Relaxed structures from a DFT study of Cl on N's site in AlN (P63mc)

They can include metastable forms and reference structures, such as a clean host or a free molecule. Learned potentials proposed many of the starting structures, and made any amorphous part.

A periodic cell (Al150ClN149, charge +2), relaxed in r2SCAN:
300
Lattice="15.5355 0 0 -7.7677 13.4541 0 0 0 14.9367" pbc="T T T"
Al 0 1.793 0.002
Al 3.106 1.791 0.002
Al 6.211 1.793 0.002
Al 9.319 1.797 0.003
Al 12.428 1.797 0.003
Al -1.557 4.483 0.003
Al 1.552 4.473 0.009
Al 4.66 4.473 0.009
Al 7.769 4.483 0.003
Al 10.873 4.485 0.001
Al -3.112 7.175 0.003
Al -0.012 7.169 0.017
Al 3.106 7.175 0.033
Al 6.224 7.169 0.017
Al 9.323 7.175 0.003
Al -4.662 9.868 0.002
Al -1.566 9.872 0.009
Al 1.552 9.867 0.033
Al 4.66 9.867 0.033
Al 7.777 9.872 0.009
Al -6.213 12.559 0.002
Al -3.111 12.559 0.002
Al -0.011 12.564 0.009
Al 3.106 12.57 0.017
Al 6.223 12.564 0.009
N 0 1.794 1.899
N 3.106 1.793 1.9
N 6.212 1.794 1.899
N 9.319 1.795 1.901
N 12.428 1.795 1.901
N -1.555 4.484 1.901
N 1.552 4.478 1.902
N 4.659 4.478 1.902
N 7.767 4.484 1.901
N 10.873 4.485 1.899
N -3.11 7.176 1.901
N -0.008 7.172 1.906
N 3.106 7.183 1.943
N 6.22 7.172 1.906
N 9.321 7.176 1.901
N -4.662 9.868 1.899
N -1.561 9.87 1.902
N 1.558 9.863 1.943
N 4.653 9.863 1.943
N 7.773 9.87 1.902
N -6.214 12.558 1.9
N -3.11 12.558 1.9
N -0.008 12.561 1.902
N 3.106 12.565 1.906
N 6.219 12.561 1.902
Al 1.553 0.897 2.489
Al 4.659 0.897 2.489
Al 7.765 0.903 2.49
Al 10.873 0.908 2.493
Al 13.982 0.903 2.49
Al -0.006 3.583 2.49
Al 3.106 3.581 2.492
Al 6.217 3.583 2.49
Al 9.321 3.589 2.49
Al 12.425 3.589 2.49
Al -1.564 6.273 2.493
Al 1.536 6.264 2.482
Al 4.675 6.264 2.482
Al 7.776 6.273 2.493
Al 10.873 6.277 2.49
Al -3.115 8.968 2.49
Al -0.022 8.963 2.482
Al 3.106 8.97 2.534
Al 6.233 8.963 2.482
Al 9.326 8.968 2.49
Al -4.662 11.661 2.489
Al -1.561 11.664 2.492
Al 1.548 11.682 2.482
Al 4.664 11.682 2.482
Al 7.773 11.664 2.492
N 1.552 0.897 4.389
N 4.659 0.897 4.389
N 7.766 0.904 4.389
N 10.873 0.903 4.392
N 13.981 0.904 4.389
N -0.007 3.584 4.389
N 3.106 3.586 4.392
N 6.218 3.584 4.389
N 9.321 3.589 4.389
N 12.426 3.589 4.389
N -1.56 6.276 4.392
N 1.531 6.259 4.376
N 4.681 6.259 4.376
N 7.772 6.276 4.392
N 10.873 6.277 4.389
N -3.115 8.967 4.389
N -0.029 8.961 4.376
N 6.241 8.961 4.376
N 9.326 8.967 4.389
N -4.662 11.661 4.389
N -1.557 11.661 4.392
N 1.546 11.689 4.376
N 4.666 11.689 4.376
N 7.768 11.661 4.392
N 3.106 8.97 4.528
Al 3.106 7.079 4.912
Al 1.468 9.915 4.912
Al 4.743 9.915 4.912
Al 0 1.793 4.976
Al 3.106 1.789 4.978
Al 6.211 1.793 4.976
Al 9.319 1.8 4.978
Al 12.427 1.8 4.978
Al -1.56 4.482 4.978
Al 1.543 4.465 4.975
Al 4.668 4.465 4.975
Al 7.771 4.482 4.978
Al 10.873 4.485 4.977
Al -3.114 7.173 4.978
Al -0.014 7.168 4.973
Al 6.226 7.168 4.973
Al 9.325 7.173 4.978
Al -4.662 9.868 4.976
Al -1.577 9.869 4.975
Al 7.788 9.869 4.975
Al -6.211 12.56 4.978
Al -3.113 12.56 4.978
Al -0.015 12.575 4.975
Al 3.106 12.572 4.973
Al 6.226 12.575 4.975
N 3.106 7.132 6.821
Al 3.106 8.97 6.798
N 1.514 9.889 6.821
N 4.697 9.889 6.821
N 0 1.793 6.876
N 3.106 1.792 6.879
N 6.211 1.793 6.876
N 9.321 1.794 6.879
N 12.426 1.794 6.879
N -1.556 4.486 6.879
N 1.55 4.479 6.878
N 4.661 4.479 6.878
N 7.767 4.486 6.879
N 10.873 4.485 6.877
N -3.108 7.175 6.879
N 0.003 7.178 6.881
N 6.209 7.178 6.881
N 9.32 7.175 6.879
N -4.662 9.869 6.876
N -1.561 9.868 6.878
N 7.773 9.868 6.878
N -6.214 12.558 6.879
N -3.11 12.558 6.879
N -0.006 12.562 6.878
N 3.106 12.553 6.881
N 6.217 12.562 6.878
Al 1.545 6.265 7.449
Al 4.666 6.265 7.449
Al -0.017 8.97 7.449
Al 6.228 8.97 7.449
Al 1.544 11.673 7.449
Al 4.667 11.673 7.449
Al 1.552 0.897 7.465
Al 4.659 0.897 7.465
Al 7.765 0.906 7.461
Al 10.873 0.903 7.466
Al 13.982 0.906 7.461
Al -0.008 3.582 7.461
Al 3.106 3.581 7.463
Al 6.22 3.582 7.461
Al 9.323 3.59 7.466
Al 12.424 3.59 7.466
Al -1.56 6.276 7.466
Al 7.772 6.276 7.466
Al 10.873 6.276 7.466
Al -3.117 8.967 7.461
Al 9.329 8.967 7.461
Al -4.662 11.661 7.465
Al -1.561 11.664 7.463
Al 7.773 11.664 7.463
Cl 3.106 8.97 9.273
N 1.551 0.898 9.367
N 4.661 0.898 9.367
N 7.765 0.915 9.362
N 10.873 0.896 9.369
N 13.982 0.915 9.362
N -0.016 3.578 9.362
N 3.106 3.589 9.371
N 6.227 3.578 9.362
N 9.323 3.59 9.366
N 12.424 3.59 9.366
N 1.535 6.248 9.365
N 4.677 6.248 9.365
N -1.554 6.279 9.369
N 7.765 6.279 9.369
N 10.873 6.275 9.366
N -3.124 8.962 9.362
N -0.037 8.97 9.365
N 6.248 8.97 9.365
N 9.336 8.962 9.362
N -4.662 11.659 9.367
N -1.554 11.66 9.371
N 1.534 11.691 9.365
N 4.677 11.691 9.365
N 7.766 11.66 9.371
Al -0.001 1.794 9.958
Al 3.106 1.786 9.958
Al 6.212 1.794 9.958
Al 9.322 1.803 9.957
Al 12.425 1.803 9.957
Al 1.524 4.434 9.958
Al 4.688 4.434 9.958
Al -1.564 4.482 9.957
Al 7.775 4.482 9.957
Al 10.873 4.485 9.958
Al -3.115 7.17 9.957
Al -0.017 7.167 9.973
Al 6.228 7.167 9.973
Al 9.327 7.17 9.957
Al -4.662 9.867 9.958
Al -1.613 9.867 9.958
Al 7.824 9.867 9.958
Al -6.208 12.562 9.958
Al -3.116 12.562 9.958
Al -0.031 12.607 9.958
Al 3.106 12.575 9.973
Al 6.243 12.607 9.958
Al 3.106 6.829 10.086
Al 1.252 10.04 10.086
Al 4.959 10.04 10.086
N -0.001 1.794 11.856
N 3.106 1.794 11.856
N 6.212 1.794 11.856
N 9.319 1.794 11.856
N 12.427 1.794 11.856
N -1.554 4.485 11.856
N 1.552 4.488 11.858
N 4.66 4.488 11.858
N 7.766 4.485 11.856
N 10.873 4.485 11.857
N -3.108 7.176 11.856
N 0.002 7.178 11.87
N 3.106 7.162 11.891
N 6.209 7.178 11.87
N 9.32 7.176 11.856
N -4.662 9.867 11.856
N -1.552 9.865 11.858
N 1.54 9.873 11.891
N 4.671 9.873 11.891
N 7.764 9.865 11.858
N -6.216 12.557 11.856
N -3.108 12.557 11.856
N 0.002 12.556 11.858
N 3.106 12.553 11.87
N 6.21 12.556 11.858
Al 1.553 0.897 12.449
Al 4.659 0.897 12.449
Al 9.322 3.589 12.449
Al 12.425 3.589 12.449
Al 10.873 6.277 12.449
Al -4.662 11.661 12.449
Al 7.766 0.905 12.453
Al 10.873 0.909 12.452
Al 13.981 0.905 12.453
Al -0.007 3.584 12.453
Al 3.106 3.581 12.452
Al 6.219 3.584 12.453
Al -1.565 6.273 12.452
Al 1.529 6.264 12.493
Al 4.683 6.264 12.493
Al 7.776 6.273 12.452
Al -3.115 8.966 12.453
Al -0.026 8.957 12.493
Al 3.106 8.97 12.479
Al 6.238 8.957 12.493
Al 9.327 8.966 12.453
Al -1.561 11.664 12.452
Al 1.551 11.688 12.493
Al 4.661 11.688 12.493
Al 7.772 11.664 12.452
N 1.552 0.897 14.346
N 4.659 0.897 14.346
N 7.767 0.897 14.348
N 10.873 0.898 14.348
N 13.98 0.897 14.348
N -0.002 3.588 14.348
N 3.106 3.588 14.347
N 6.213 3.588 14.348
N 9.32 3.588 14.346
N 12.427 3.588 14.346
N -1.556 6.278 14.348
N 7.767 6.278 14.348
N 10.873 6.279 14.346
N -3.108 8.969 14.348
N 9.32 8.969 14.348
N -4.662 11.66 14.346
N -1.555 11.661 14.347
N 7.767 11.661 14.347
N 1.553 6.28 14.375
N 4.658 6.28 14.375
N 0 8.97 14.375
N 3.106 8.97 14.365
N 6.212 8.97 14.375
N 1.552 11.659 14.375
N 4.659 11.659 14.375

A periodic cell (Al150ClN149, charge +1, net moment 1 μB), relaxed in r2SCAN:
300
Lattice="15.5355 0 0 -7.7677 13.4541 0 0 0 14.9367" pbc="T T T"
Al -0.002 1.807 0.013
Al 3.107 1.793 -0.001
Al -3.098 7.168 0.013
Al -4.656 9.867 0.003
Al -1.555 9.868 -0.001
Al 7.775 9.871 0.002
Al -6.212 12.562 0.003
Al -3.11 12.557 0
N -1.625 4.444 1.849
N 1.593 4.428 1.844
Cl 3.057 7.148 1.84
N -0.03 7.24 1.844
N -0.005 1.816 1.912
N 3.115 1.789 1.901
N 6.216 1.778 1.895
N 9.316 1.792 1.9
N 12.417 1.781 1.898
N 4.691 4.455 1.894
N 7.766 4.485 1.903
N 10.857 4.483 1.898
N -3.091 7.162 1.912
N 6.249 7.178 1.897
N 9.342 7.182 1.897
N -4.655 9.866 1.902
N -1.555 9.877 1.901
N 1.542 9.91 1.894
N 4.679 9.897 1.897
N 7.769 9.868 1.904
N -6.212 12.564 1.902
N -3.11 12.556 1.899
N -0.014 12.568 1.895
N 3.106 12.557 1.903
N 6.23 12.573 1.897
Al 1.546 0.91 2.49
Al 4.658 0.888 2.49
Al 7.766 0.897 2.49
Al 10.871 0.901 2.491
Al 13.987 0.916 2.491
Al 6.243 3.543 2.491
Al -0.039 3.637 2.518
Al 3.112 3.572 2.493
Al 9.322 3.584 2.491
Al 12.401 3.573 2.482
Al -1.532 6.221 2.518
Al 7.825 6.278 2.49
Al 10.892 6.275 2.491
Al -3.101 8.958 2.49
Al -0.012 8.983 2.493
Al 6.23 8.979 2.504
Al 9.332 8.974 2.491
Al -4.661 11.661 2.489
Al -1.564 11.664 2.49
Al 1.528 11.709 2.491
Al 4.688 11.712 2.49
Al 7.776 11.669 2.491
Al 4.937 6.118 2.605
Al 3.105 9.29 2.605
Al 1.055 5.992 2.684
N 1.554 0.893 4.392
N 4.661 0.897 4.39
N 7.766 0.897 4.389
N 10.871 0.896 4.39
N 13.976 0.891 4.392
N -0.005 3.559 4.438
N 3.105 3.592 4.399
N 6.211 3.588 4.392
N 9.317 3.586 4.39
N 12.424 3.586 4.387
N -1.581 6.29 4.438
N 4.678 6.274 4.42
N 7.765 6.28 4.39
N 10.866 6.278 4.392
N -3.111 8.973 4.392
N 0.002 8.967 4.399
N 3.111 8.988 4.42
N 6.212 8.969 4.401
N 9.32 8.97 4.39
N -4.661 11.661 4.389
N -1.554 11.661 4.39
N 1.551 11.659 4.392
N 4.66 11.658 4.39
N 7.766 11.66 4.39
N 1.559 6.283 4.462
Al -0.004 1.774 4.993
Al 3.103 1.787 4.981
Al 6.213 1.787 4.984
Al 9.32 1.794 4.981
Al 12.427 1.795 4.98
Al -1.557 4.484 4.99
Al 1.543 4.462 5.026
Al 4.656 4.46 5.017
Al 7.771 4.482 4.984
Al 10.875 4.485 4.98
Al -3.127 7.183 4.993
Al -0.026 7.179 5.026
Al 3.109 7.178 5.01
Al 6.238 7.187 5.02
Al 9.325 7.178 4.984
Al -4.661 9.87 4.98
Al -1.563 9.868 4.981
Al 1.529 9.877 5.017
Al 4.682 9.882 5.02
Al 7.777 9.872 4.985
Al -6.212 12.556 4.98
Al -3.11 12.556 4.98
Al -0.007 12.561 4.984
Al 3.106 12.562 4.984
Al 6.217 12.56 4.984
N -0.001 1.781 6.892
N 3.106 1.792 6.88
N 6.213 1.794 6.88
N 9.319 1.793 6.879
N 12.426 1.792 6.88
N -1.56 4.482 6.889
N 1.555 4.482 6.914
N 4.66 4.487 6.903
N 7.766 4.486 6.88
N 10.871 4.485 6.88
N -3.12 7.182 6.892
N -0.003 7.179 6.914
N 3.115 7.181 6.901
N 6.215 7.177 6.904
N 9.317 7.177 6.881
N -4.664 9.869 6.879
N -1.557 9.868 6.88
N 1.554 9.867 6.903
N 4.661 9.868 6.904
N 7.768 9.867 6.882
N -6.215 12.555 6.879
N -3.109 12.557 6.879
N -0.001 12.558 6.88
N 3.106 12.557 6.88
N 6.213 12.554 6.881
Al 1.553 0.891 7.473
Al 4.66 0.894 7.47
Al 7.767 0.898 7.47
Al 10.873 0.9 7.469
Al 13.978 0.894 7.472
Al -0.012 3.577 7.471
Al 3.106 3.576 7.482
Al 6.221 3.583 7.475
Al 9.322 3.586 7.469
Al 12.423 3.585 7.47
Al -1.569 6.275 7.471
Al 1.554 6.28 7.488
Al 4.662 6.28 7.497
Al 7.776 6.275 7.478
Al 10.87 6.278 7.472
Al -3.113 8.973 7.473
Al -0.011 8.976 7.482
Al 3.108 8.972 7.497
Al 6.223 8.976 7.484
Al 9.323 8.971 7.472
Al -4.662 11.66 7.47
Al -1.557 11.662 7.47
Al 1.552 11.671 7.475
Al 4.661 11.671 7.478
Al 7.769 11.663 7.472
N 1.554 0.894 9.37
N 4.662 0.896 9.368
N 7.767 0.898 9.367
N 10.872 0.897 9.367
N 13.978 0.895 9.369
N -0.007 3.582 9.366
N 3.11 3.579 9.373
N 6.22 3.584 9.368
N 9.319 3.587 9.367
N 12.422 3.585 9.368
N -1.563 6.276 9.366
N 1.56 6.283 9.399
N 4.658 6.282 9.404
N 7.773 6.276 9.372
N 10.87 6.278 9.369
N -3.11 8.973 9.37
N -0.007 8.978 9.373
N 3.108 8.967 9.404
N 6.22 8.974 9.375
N 9.322 8.97 9.372
N -4.662 11.661 9.37
N -1.555 11.663 9.368
N 1.553 11.669 9.368
N 4.66 11.667 9.372
N 7.768 11.662 9.372
Al 1.549 4.467 9.941
Al 4.665 4.468 9.948
Al -0.019 7.182 9.941
Al 1.54 9.88 9.948
Al -0.002 1.788 9.954
Al 3.107 1.783 9.959
Al 6.215 1.789 9.957
Al 9.321 1.794 9.956
Al 12.426 1.792 9.956
Al -1.56 4.482 9.952
Al 7.772 4.482 9.96
Al 10.872 4.485 9.956
Al -3.114 7.178 9.954
Al 3.107 7.177 9.99
Al 6.232 7.182 9.953
Al 9.326 7.177 9.962
Al -4.661 9.869 9.962
Al -1.564 9.873 9.959
Al 4.674 9.88 9.953
Al 7.776 9.872 9.964
Al -6.213 12.557 9.962
Al -3.109 12.557 9.959
Al -0.005 12.561 9.957
Al 3.106 12.564 9.96
Al 6.217 12.562 9.962
N -1.558 4.483 11.849
N 1.55 4.461 11.833
N 4.67 4.463 11.84
N -0.024 7.186 11.833
N 6.239 7.185 11.848
N 1.539 9.886 11.84
N 4.68 9.885 11.848
N -0.001 1.787 11.851
N 3.107 1.785 11.856
N 6.214 1.789 11.856
N 9.32 1.794 11.856
N 12.427 1.79 11.852
N 7.769 4.485 11.859
N 10.87 4.487 11.852
N -3.114 7.179 11.852
N 9.327 7.179 11.861
N -4.661 9.868 11.861
N -1.562 9.872 11.856
N 7.773 9.87 11.863
N -6.213 12.558 11.861
N -3.109 12.557 11.858
N -0.006 12.561 11.856
N 3.107 12.559 11.859
N 6.219 12.562 11.861
N 3.11 7.178 11.96
Al 4.659 0.893 12.447
Al 7.768 0.898 12.444
Al 10.874 0.902 12.446
Al 13.982 0.902 12.448
Al -0.011 3.575 12.436
Al 3.109 3.575 12.43
Al 6.225 3.574 12.443
Al 9.324 3.587 12.446
Al 12.42 3.584 12.434
Al 1.484 6.239 12.375
Al 4.729 6.24 12.385
Al -1.571 6.277 12.436
Al 7.787 6.277 12.446
Al 10.878 6.278 12.448
Al -0.011 8.979 12.43
Al 3.107 9.049 12.385
Al 6.226 8.977 12.444
Al -4.661 11.661 12.45
Al -1.559 11.663 12.447
Al 1.546 11.678 12.443
Al 4.668 11.679 12.446
Al 1.55 0.896 12.45
Al -3.11 8.968 12.45
Al 9.327 8.972 12.451
Al 7.772 11.665 12.451
N 4.66 0.896 14.346
N 7.768 0.898 14.343
N 10.872 0.897 14.346
N 13.983 0.904 14.348
N -0.004 3.588 14.329
N 3.119 3.587 14.325
N 6.22 3.584 14.344
N 9.319 3.587 14.346
N 12.412 3.579 14.323
N -1.556 6.276 14.329
N 1.518 6.259 14.272
N 4.696 6.26 14.294
N 7.775 6.278 14.349
N 10.88 6.277 14.348
N 0.004 8.982 14.325
N 3.108 9.011 14.294
N -4.662 11.661 14.35
N -1.555 11.662 14.346
N 1.552 11.669 14.344
N 4.664 11.668 14.349
N 1.55 0.903 14.352
Al 3.102 7.173 14.354
N -3.105 8.965 14.352
N 6.212 8.969 14.351
N 9.322 8.971 14.35
N 7.769 11.662 14.35
Al 6.214 1.786 14.93
Al 9.32 1.794 14.934
Al 12.426 1.796 14.933
Al -1.573 4.475 14.912
Al 1.556 4.47 14.907
Al 4.667 4.47 14.917
Al 7.773 4.481 14.933
Al 10.875 4.483 14.933
Al -0.012 7.186 14.907
Al 6.229 7.176 14.921
Al 9.335 7.178 14.934
Al 1.543 9.88 14.917
Al 4.668 9.881 14.921
Al -0.007 12.563 14.93
Al 3.106 12.565 14.933
Al 6.222 12.57 14.934

A periodic cell (Al150ClN149), relaxed in r2SCAN:
300
Lattice="15.5355 0 0 -7.7677 13.4541 0 0 0 14.9367" pbc="T T T"
Al -0.001 1.794 0.004
Al 3.103 1.792 0.005
Al 12.431 1.792 0.005
Al -1.551 4.483 0.005
Al 1.549 4.483 0.005
Al -0.001 7.176 0.006
Al -1.553 9.867 0.004
Al 1.551 9.867 0.004
Al -6.215 12.561 0.005
Al -3.107 12.557 0.006
Al -0.001 12.556 0.004
Al 3.106 12.557 0.006
Al 6.213 12.561 0.005
Al 7.767 6.279 1.557
N 7.767 4.393 1.699
N 6.134 7.222 1.699
N 9.4 7.222 1.699
N -0.001 1.794 1.902
N 3.107 1.797 1.905
N 6.21 1.795 1.9
N 9.324 1.795 1.9
N 12.427 1.797 1.905
N -1.557 4.484 1.905
N 1.556 4.484 1.905
N 4.675 4.494 1.886
N 10.859 4.494 1.886
N -3.107 7.172 1.9
N -0.001 7.175 1.905
N 3.105 7.172 1.9
N 7.767 9.849 1.886
N -4.664 9.869 1.9
N -1.555 9.866 1.903
N 1.554 9.866 1.903
N 4.663 9.869 1.9
N -6.218 12.555 1.905
N -3.109 12.558 1.905
N -0.001 12.558 1.903
N 3.107 12.558 1.905
N 6.216 12.555 1.905
Al 1.552 0.897 2.492
Al 4.66 0.899 2.493
Al 7.767 0.9 2.49
Al 10.874 0.899 2.493
Al 13.982 0.897 2.492
Al -0.001 3.587 2.492
Al 3.119 3.595 2.49
Al 6.238 3.6 2.471
Al 9.296 3.6 2.472
Al 12.415 3.595 2.49
Al -1.556 6.278 2.493
Al 1.555 6.278 2.493
Al 4.682 6.294 2.471
Al 10.852 6.294 2.471
Al 6.212 8.943 2.472
Al 9.322 8.943 2.471
Al -3.111 8.968 2.49
Al -0.001 8.969 2.493
Al 3.109 8.968 2.49
Al 7.767 11.646 2.49
Al -4.663 11.659 2.493
Al -1.555 11.661 2.493
Al 1.553 11.661 2.493
Al 4.662 11.659 2.493
Cl 7.768 6.28 3.681
N 1.553 0.897 4.391
N 4.663 0.902 4.391
N 7.767 0.901 4.392
N 10.871 0.902 4.391
N 13.981 0.897 4.391
N -0.001 3.589 4.391
N 3.124 3.598 4.393
N 6.247 3.612 4.398
N 9.287 3.613 4.398
N 12.41 3.598 4.393
N -1.56 6.279 4.391
N 1.558 6.279 4.391
N 4.697 6.295 4.398
N 10.837 6.295 4.398
N 6.218 8.928 4.398
N 9.316 8.929 4.398
N -3.111 8.968 4.392
N -0.001 8.969 4.39
N 3.11 8.967 4.392
N 7.767 11.64 4.393
N -4.664 11.656 4.391
N -1.554 11.661 4.39
N 1.553 11.661 4.39
N 4.663 11.656 4.391
Al -0.001 1.794 4.979
Al 3.109 1.798 4.977
Al 6.215 1.803 4.982
Al 9.319 1.803 4.982
Al 12.425 1.798 4.977
Al -1.559 4.485 4.977
Al 1.558 4.485 4.977
Al 4.684 4.499 4.995
Al 10.85 4.499 4.995
Al -3.116 7.173 4.982
Al -0.001 7.175 4.977
Al 3.115 7.173 4.982
Al 7.767 9.839 4.995
Al -4.668 9.86 4.982
Al -1.556 9.866 4.979
Al 1.554 9.866 4.979
Al 4.667 9.86 4.982
Al -6.217 12.553 4.977
Al -3.108 12.558 4.977
Al -0.001 12.559 4.979
Al 3.107 12.558 4.977
Al 6.216 12.553 4.977
Al 7.767 4.462 5.176
Al 6.193 7.187 5.175
Al 9.341 7.187 5.174
N -0.001 1.794 6.878
N 3.104 1.793 6.877
N 6.202 1.781 6.884
N 9.332 1.781 6.884
N 12.43 1.793 6.877
N -1.552 4.483 6.877
N 1.55 4.483 6.877
N 4.662 4.486 6.904
N 10.872 4.486 6.904
N -3.091 7.172 6.884
N -0.001 7.177 6.875
N 3.089 7.172 6.884
N -4.656 9.883 6.884
N -1.554 9.867 6.878
N 1.552 9.867 6.878
N 4.654 9.883 6.884
N 7.767 9.864 6.904
N -6.215 12.56 6.877
N -3.107 12.557 6.875
N -0.001 12.556 6.878
N 3.105 12.557 6.875
N 6.214 12.56 6.877
N 7.767 4.367 7.042
N 6.112 7.234 7.042
N 9.421 7.234 7.041
Al 7.767 6.278 7.311
Al 1.551 0.898 7.467
Al 4.653 0.889 7.467
Al 7.767 0.897 7.467
Al 10.881 0.889 7.467
Al 13.983 0.898 7.467
Al -0.001 3.586 7.467
Al 3.099 3.584 7.468
Al 6.187 3.551 7.534
Al 9.347 3.551 7.534
Al 12.434 3.584 7.468
Al -1.544 6.277 7.467
Al 1.542 6.277 7.467
Al 4.615 6.274 7.534
Al 10.919 6.274 7.533
Al -3.108 8.97 7.466
Al -0.001 8.97 7.466
Al 3.106 8.97 7.467
Al 6.194 9.011 7.534
Al 9.339 9.011 7.533
Al -4.658 11.67 7.467
Al -1.554 11.66 7.466
Al 1.552 11.66 7.466
Al 4.656 11.67 7.467
Al 7.767 11.668 7.468
N 7.767 6.279 9.342
N 1.551 0.898 9.367
N 4.654 0.892 9.367
N 7.767 0.892 9.366
N 10.88 0.892 9.367
N 13.983 0.898 9.367
N -0.001 3.586 9.367
N 3.093 3.58 9.366
N 6.192 3.571 9.421
N 9.342 3.571 9.421
N 12.441 3.58 9.366
N -1.547 6.276 9.367
N 1.545 6.276 9.367
N 4.635 6.269 9.42
N 10.899 6.269 9.42
N -3.103 8.972 9.366
N -0.001 8.969 9.367
N 3.101 8.972 9.366
N 6.21 8.996 9.42
N 9.324 8.996 9.42
N -4.66 11.668 9.367
N -1.554 11.66 9.367
N 1.553 11.661 9.367
N 4.658 11.668 9.367
N 7.767 11.676 9.366
Al 7.767 4.496 9.929
Al 6.223 7.17 9.929
Al 9.311 7.17 9.929
Al -0.001 1.794 9.958
Al 3.103 1.79 9.958
Al 6.21 1.773 9.964
Al 9.324 1.773 9.964
Al 12.431 1.79 9.958
Al -1.549 4.484 9.958
Al 1.548 4.484 9.958
Al 4.637 4.472 9.968
Al 10.897 4.472 9.968
Al -3.088 7.183 9.964
Al -0.001 7.177 9.958
Al 3.087 7.183 9.964
Al -4.645 9.88 9.964
Al -1.551 9.868 9.957
Al 1.549 9.868 9.957
Al 4.644 9.88 9.964
Al 7.767 9.893 9.968
Al -6.213 12.562 9.958
Al -3.107 12.557 9.958
Al -0.001 12.554 9.957
Al 3.106 12.557 9.958
Al 6.212 12.562 9.958
N -0.001 1.794 11.86
N 3.105 1.79 11.859
N 6.213 1.77 11.853
N 9.321 1.77 11.853
N 12.429 1.79 11.859
N -1.55 4.485 11.859
N 1.549 4.485 11.859
N 4.638 4.472 11.851
N 7.767 4.485 11.871
N 10.896 4.472 11.851
N -3.086 7.187 11.853
N -0.001 7.178 11.858
N 3.085 7.187 11.853
N 6.214 7.176 11.871
N 9.32 7.176 11.871
N -4.641 9.879 11.853
N -1.55 9.869 11.858
N 1.548 9.869 11.858
N 4.639 9.879 11.853
N 7.767 9.891 11.851
N -6.213 12.561 11.859
N -3.106 12.556 11.858
N -0.001 12.552 11.858
N 3.104 12.556 11.858
N 6.211 12.561 11.859
Al 4.656 0.891 12.45
Al 7.767 0.887 12.449
Al 10.878 0.891 12.45
Al 6.191 3.568 12.395
Al 9.343 3.568 12.395
Al -1.547 6.278 12.45
Al 1.545 6.278 12.45
Al 4.631 6.269 12.395
Al 7.767 6.279 12.434
Al 10.903 6.269 12.395
Al -3.099 8.974 12.449
Al -0.001 8.97 12.449
Al 3.098 8.975 12.449
Al 6.208 8.999 12.395
Al 9.326 8.999 12.395
Al -4.658 11.667 12.45
Al -1.554 11.66 12.449
Al 1.552 11.66 12.449
Al 4.656 11.667 12.45
Al 1.552 0.898 12.45
Al 13.982 0.898 12.45
Al -0.001 3.587 12.45
Al 3.094 3.581 12.452
Al 12.44 3.581 12.452
Al 7.767 11.674 12.452
N 4.652 0.89 14.349
N 10.882 0.89 14.349
N 3.096 3.582 14.35
N 6.172 3.553 14.281
N 9.362 3.553 14.281
N 12.438 3.582 14.35
N -1.544 6.276 14.349
N 1.543 6.276 14.349
N 4.609 6.26 14.281
N 10.925 6.26 14.281
N 6.204 9.023 14.281
N 9.33 9.023 14.281
N -4.659 11.671 14.349
N 4.658 11.671 14.349
N 7.767 11.672 14.35
N 1.551 0.898 14.35
N 7.767 0.896 14.35
N 13.983 0.898 14.35
N -0.001 3.586 14.35
N 7.767 6.279 14.429
N -3.107 8.97 14.35
N -0.001 8.969 14.35
N 3.106 8.97 14.35
N -1.554 11.66 14.35
N 1.553 11.66 14.35
Al 7.767 4.345 14.777
Al 6.092 7.246 14.777
Al 9.442 7.246 14.777
Al 6.202 1.78 14.934
Al 9.332 1.78 14.934
Al 4.652 4.481 14.914
Al 10.881 4.481 14.914
Al -3.09 7.173 14.934
Al 3.089 7.173 14.934
Al -4.655 9.883 14.934
Al 4.654 9.883 14.934
Al 7.767 9.875 14.914
